Relaxed structures from a DFT study of interstitial H next to interstitial H in BN (P63/mmc); at the measured lattice

They can include metastable forms, forms that only their symmetry keeps from distorting, and reference structures, such as a clean host or a free molecule. Many lattices were held, and may come from another functional. Learned potentials proposed many of the starting structures, and made any amorphous part.

A supercell with the defect (48 B, 2 H and 48 N atoms), relaxed in r2SCAN:
98
Lattice="7.512 0 6.661 -7.512 0 6.661 0 -8.6741 -6.661" pbc="T T T"
B 0.013 -7.225 -5.264
H -1.232 -6.871 -3.345
H -1.279 -6.14 -3.316
B 3.745 -7.954 -1.687
N 2.494 -7.231 -1.618
B 2.493 -5.785 -1.624
B 1.241 -3.618 -1.605
N -0.01 -2.896 -1.604
B -3.765 -7.954 -1.518
B 1.243 -7.953 -1.518
N 1.241 -5.064 -1.544
B -1.261 -3.618 -1.523
B -1.261 -7.957 -1.382
N -2.519 -7.235 -1.353
N -0.002 -7.235 -1.353
B -2.517 -5.786 -1.395
B -0.006 -5.786 -1.396
N -1.26 -5.057 -1.368
N 6.269 -7.954 1.368
B 5.014 -7.225 1.395
N 5.01 -5.776 1.351
N -6.254 -7.947 1.544
N 3.767 -7.947 1.543
B 3.766 -5.057 1.515
B -1.243 -0.72 1.524
B -5 -7.226 1.624
B 2.515 -7.226 1.622
N -5.001 -5.78 1.62
N 2.515 -5.78 1.616
N 3.765 -3.612 1.593
N -2.494 -1.442 1.604
N 0.007 -1.442 1.605
B 1.26 -0.719 1.605
N -1.243 -7.951 1.745
N -3.751 -7.949 1.703
N 1.264 -7.949 1.703
B -2.496 -7.227 1.734
B 0.011 -7.227 1.733
N -2.497 -5.78 1.738
N 0.01 -5.78 1.737
B -3.749 -5.057 1.689
B -1.243 -5.057 1.735
B 1.263 -5.057 1.686
N -3.748 -3.611 1.681
N -1.243 -3.61 1.705
N 1.261 -3.611 1.679
B -2.494 -2.887 1.672
B 0.009 -2.887 1.673
B 2.514 -2.889 1.651
N 2.511 -1.443 1.662
B -1.261 -7.955 4.927
N -2.514 -7.231 4.924
N -0.007 -7.231 4.924
B -2.515 -5.784 4.928
B -0.007 -5.784 4.928
N -1.26 -5.061 4.917
B 1.245 -7.954 4.974
N 2.498 -7.231 5.044
B 2.497 -5.785 5.039
N -3.768 -5.062 4.957
N 1.247 -5.062 4.96
B -3.766 -3.616 4.976
B -1.261 -3.615 4.956
B 1.244 -3.616 4.976
N -5.018 -2.894 4.999
N -2.513 -2.891 4.982
N -0.008 -2.891 4.981
N 2.497 -2.894 4.999
B 4.999 -1.45 4.989
B -5.017 -1.448 5.009
B 2.494 -1.448 5.01
N 3.747 -0.726 4.981
N 3.75 -5.064 5.12
B 3.748 -3.618 5.057
N 5.001 -2.895 5.057
B -2.513 -1.447 5.062
B -0.009 -1.447 5.062
N -3.765 -0.725 5.066
N -1.261 -0.723 5.135
N 1.243 -0.724 5.067
N 0.015 -5.776 8.018
B -1.242 -5.055 8.044
B 1.261 -5.058 8.182
N -1.243 -3.614 8.188
N 1.261 -3.613 8.258
B -2.494 -2.89 8.259
B 0.009 -2.89 8.261
B 2.513 -2.889 8.314
N -2.496 -1.446 8.341
N 0.009 -1.446 8.341
N 2.514 -1.443 8.323
B -3.748 -0.721 8.346
B 1.263 -0.721 8.346
B 3.767 -0.719 8.265
B -1.243 -0.722 8.366
B -0.01 -1.45 11.65
N -1.261 -0.727 11.617
N 1.244 -0.726 11.642

A supercell with the defect (48 B, 2 H and 48 N atoms), relaxed in HSE06:
98
Lattice="7.512 0 6.661 -7.512 0 6.661 0 -8.6741 -6.661" pbc="T T T"
B 0.012 -7.226 -5.246
H -1.233 -6.871 -3.346
H -1.28 -6.139 -3.314
B 3.746 -7.953 -1.681
N 2.495 -7.23 -1.618
B 2.494 -5.785 -1.623
N 1.242 -5.063 -1.551
B 1.242 -3.617 -1.607
N -0.009 -2.895 -1.607
B -3.764 -7.953 -1.526
B 1.243 -7.953 -1.526
B -1.261 -3.616 -1.532
B -1.261 -7.955 -1.401
N -2.518 -7.234 -1.374
N -0.002 -7.234 -1.373
B -2.516 -5.785 -1.413
B -0.005 -5.785 -1.414
N -1.26 -5.057 -1.389
N 6.268 -7.954 1.389
B 5.014 -7.226 1.413
N 5.01 -5.777 1.372
N -6.254 -7.948 1.55
N 3.766 -7.948 1.55
B 3.765 -5.058 1.524
B -1.243 -0.721 1.533
B -5.001 -7.227 1.623
B 2.515 -7.226 1.621
N -5.002 -5.781 1.62
N 2.514 -5.781 1.617
N 3.764 -3.613 1.596
B 2.513 -2.89 1.649
N -2.495 -1.443 1.607
N 0.007 -1.443 1.608
B 1.259 -0.72 1.607
N -3.751 -7.95 1.695
N -1.244 -7.951 1.732
N 1.263 -7.95 1.694
B -2.497 -7.227 1.722
B 0.01 -7.227 1.721
N -2.497 -5.781 1.726
N 0.009 -5.781 1.725
B -3.749 -5.058 1.682
B -1.243 -5.057 1.723
B 1.263 -5.058 1.68
N -3.748 -3.612 1.676
N -1.244 -3.611 1.698
N 1.26 -3.612 1.675
B -2.495 -2.888 1.669
B 0.009 -2.888 1.669
N 2.51 -1.444 1.659
B -1.261 -7.954 4.939
N -2.513 -7.23 4.936
N -0.006 -7.23 4.936
B -2.514 -5.784 4.94
B -0.007 -5.784 4.94
N -1.26 -5.06 4.929
B 1.245 -7.953 4.98
N 2.498 -7.23 5.043
B 2.497 -5.785 5.04
N -3.767 -5.061 4.966
N 1.247 -5.061 4.967
B -3.766 -3.615 4.982
B -1.261 -3.614 4.965
B 1.244 -3.615 4.982
N -5.018 -2.894 5.002
N -2.512 -2.891 4.987
N -0.008 -2.891 4.987
N 2.498 -2.894 5.002
B -5.017 -1.447 5.011
B 2.495 -1.447 5.012
B 5 -1.449 4.993
N 3.748 -0.725 4.986
N 3.75 -5.063 5.113
B 3.749 -3.617 5.055
N 5.001 -2.894 5.054
B -2.513 -1.446 5.06
B -0.009 -1.446 5.06
N -3.764 -0.724 5.063
N -1.26 -0.722 5.126
N 1.244 -0.724 5.063
N 0.014 -5.777 8.037
B -1.243 -5.056 8.062
B 1.261 -5.058 8.19
N -1.244 -3.615 8.196
N 1.26 -3.613 8.261
B -2.495 -2.891 8.262
B 0.009 -2.891 8.263
B 2.513 -2.89 8.312
N -2.496 -1.446 8.336
N 0.008 -1.446 8.336
N 2.514 -1.443 8.32
B -3.748 -0.722 8.34
B 1.262 -0.722 8.34
B 3.766 -0.72 8.268
B -1.243 -0.723 8.358
N -1.26 -0.726 11.624
N 1.244 -0.725 11.646
B -0.009 -1.449 11.654

A supercell with the defect (48 B, 2 H and 48 N atoms), relaxed in PBEsol:
98
Lattice="7.512 0 6.661 -7.512 0 6.661 0 -8.6741 -6.661" pbc="T T T"
B 0.015 -7.226 -5.275
H -1.231 -6.883 -3.346
H -1.278 -6.128 -3.315
B 3.743 -7.953 -1.686
N 2.492 -7.231 -1.611
B 2.491 -5.785 -1.616
B 1.24 -3.618 -1.596
N -0.011 -2.895 -1.597
B -3.767 -7.953 -1.507
B 1.241 -7.953 -1.507
N 1.24 -5.064 -1.533
B -1.263 -3.617 -1.514
B -1.263 -7.955 -1.373
B -2.518 -5.785 -1.385
B -0.007 -5.785 -1.386
N -1.262 -5.057 -1.36
N -2.52 -7.234 -1.345
N -0.003 -7.234 -1.344
N 5.011 -5.777 1.342
N 6.27 -7.954 1.361
B 5.015 -7.226 1.385
N -6.252 -7.948 1.531
N 3.768 -7.948 1.532
B 3.767 -5.058 1.505
B -1.241 -0.72 1.515
B -4.999 -7.226 1.616
B 2.517 -7.226 1.614
N -5 -5.781 1.613
N 2.516 -5.78 1.608
N 3.766 -3.613 1.583
B 2.515 -2.889 1.645
N -2.493 -1.442 1.598
N 0.009 -1.442 1.597
B 1.262 -0.719 1.596
N -1.242 -7.951 1.749
N -3.749 -7.95 1.701
N 1.265 -7.95 1.701
B -2.495 -7.227 1.736
B 0.013 -7.227 1.736
N -2.496 -5.78 1.741
N 0.012 -5.78 1.74
B -3.747 -5.058 1.687
B -1.241 -5.057 1.739
B 1.265 -5.058 1.684
N -3.746 -3.611 1.679
N -1.242 -3.61 1.707
N 1.262 -3.611 1.677
B -2.493 -2.887 1.671
B 0.011 -2.887 1.67
N 2.512 -1.443 1.656
B -1.263 -7.954 4.923
N -2.516 -7.231 4.921
N -0.008 -7.231 4.922
B -2.517 -5.784 4.925
B -0.009 -5.784 4.926
N -1.262 -5.06 4.913
B 1.243 -7.953 4.976
B 2.495 -5.785 5.047
N -3.769 -5.061 4.96
N 1.245 -5.061 4.961
B -3.768 -3.615 4.979
B -1.263 -3.614 4.956
B 1.242 -3.615 4.979
N -5.02 -2.894 5.005
N -2.514 -2.89 4.984
N -0.01 -2.89 4.983
N 2.496 -2.894 5.004
B -5.019 -1.448 5.015
B 2.493 -1.448 5.015
B 4.997 -1.45 4.991
N 3.746 -0.726 4.983
N 2.496 -7.231 5.051
N 3.748 -5.063 5.131
B 3.746 -3.618 5.065
N 4.999 -2.895 5.064
B -2.515 -1.446 5.071
B -0.011 -1.446 5.071
N -3.766 -0.724 5.076
N -1.262 -0.722 5.146
N 1.242 -0.724 5.076
N 0.017 -5.777 8.008
B -1.241 -5.056 8.034
B 1.263 -5.058 8.171
N -1.242 -3.614 8.177
N 1.262 -3.613 8.249
B -2.493 -2.891 8.251
B 0.011 -2.891 8.252
B 2.515 -2.889 8.309
N -2.494 -1.447 8.339
N 0.01 -1.447 8.339
N 2.516 -1.443 8.318
B -3.746 -0.722 8.343
B 1.264 -0.721 8.344
B 3.768 -0.719 8.257
B -1.241 -0.723 8.366
N -1.262 -0.727 11.616
N 1.242 -0.726 11.644
B -0.011 -1.45 11.652

A supercell with the defect (48 B, 2 H and 48 N atoms), relaxed in RPBE:
98
Lattice="7.512 0 6.661 -7.512 0 6.661 0 -8.6741 -6.661" pbc="T T T"
B 0.014 -7.226 -5.268
H -1.233 -6.873 -3.344
H -1.278 -6.139 -3.317
B 3.744 -7.953 -1.7
N 2.493 -7.23 -1.629
B 2.492 -5.784 -1.635
N 1.24 -5.063 -1.551
B 1.241 -3.618 -1.615
N -0.01 -2.895 -1.615
B -3.765 -7.953 -1.523
B 1.242 -7.953 -1.522
B -1.262 -3.617 -1.528
B -1.262 -7.955 -1.379
B -2.518 -5.785 -1.392
B -0.006 -5.785 -1.393
N -1.261 -5.056 -1.361
N -2.52 -7.234 -1.346
N -0.001 -7.234 -1.345
N 5.009 -5.777 1.343
N 6.269 -7.956 1.361
B 5.014 -7.226 1.391
N -6.254 -7.948 1.55
N 3.768 -7.948 1.55
B 3.766 -5.058 1.52
B -1.242 -0.72 1.529
B -5.001 -7.227 1.635
B 2.516 -7.226 1.633
N -5.002 -5.781 1.632
N 2.515 -5.781 1.627
N 3.765 -3.614 1.603
N -2.494 -1.442 1.616
N 0.008 -1.442 1.616
B 1.26 -0.72 1.616
N -3.751 -7.95 1.718
N 1.265 -7.95 1.718
B -2.496 -7.228 1.748
B 0.012 -7.228 1.747
B -3.749 -5.058 1.702
B -1.242 -5.057 1.748
B 1.264 -5.058 1.699
N -3.747 -3.612 1.694
N -1.243 -3.611 1.719
N 1.261 -3.612 1.692
B -2.494 -2.887 1.686
B 0.009 -2.887 1.685
B 2.514 -2.89 1.664
N 2.511 -1.444 1.676
N -1.243 -7.952 1.759
N -2.497 -5.781 1.752
N 0.011 -5.781 1.751
B -1.262 -7.954 4.913
N -2.515 -7.23 4.909
N -0.007 -7.23 4.909
B -2.516 -5.784 4.913
B -0.008 -5.784 4.914
N -3.769 -5.061 4.942
N -1.261 -5.06 4.902
N 1.247 -5.061 4.944
B -1.262 -3.614 4.943
B 1.245 -7.953 4.96
N 2.498 -7.23 5.032
B 2.497 -5.784 5.028
B -3.767 -3.615 4.962
B 1.244 -3.615 4.962
B 3.748 -3.618 5.047
N -5.019 -2.894 4.986
N -2.513 -2.89 4.968
N -0.008 -2.89 4.968
N 2.497 -2.894 4.986
N 5 -2.895 5.046
B -5.017 -1.447 4.997
B 2.494 -1.447 4.997
B 4.999 -1.45 4.976
N 3.747 -0.725 4.969
N 3.75 -5.063 5.113
B -2.513 -1.446 5.053
B -0.01 -1.445 5.053
N -3.765 -0.723 5.056
N -1.261 -0.722 5.13
N 1.243 -0.723 5.057
N 0.016 -5.777 8.01
B -1.242 -5.056 8.04
B 1.262 -5.059 8.186
N -1.243 -3.615 8.194
N 1.261 -3.614 8.268
B -2.494 -2.892 8.269
B 0.009 -2.892 8.27
B 2.513 -2.89 8.327
N 2.515 -1.443 8.337
B 3.767 -0.719 8.276
N -2.495 -1.447 8.355
N 0.009 -1.447 8.354
B -3.747 -0.722 8.361
B -1.242 -0.724 8.38
B 1.263 -0.722 8.36
B -0.01 -1.45 11.637
N -1.261 -0.727 11.604
N 1.243 -0.725 11.629
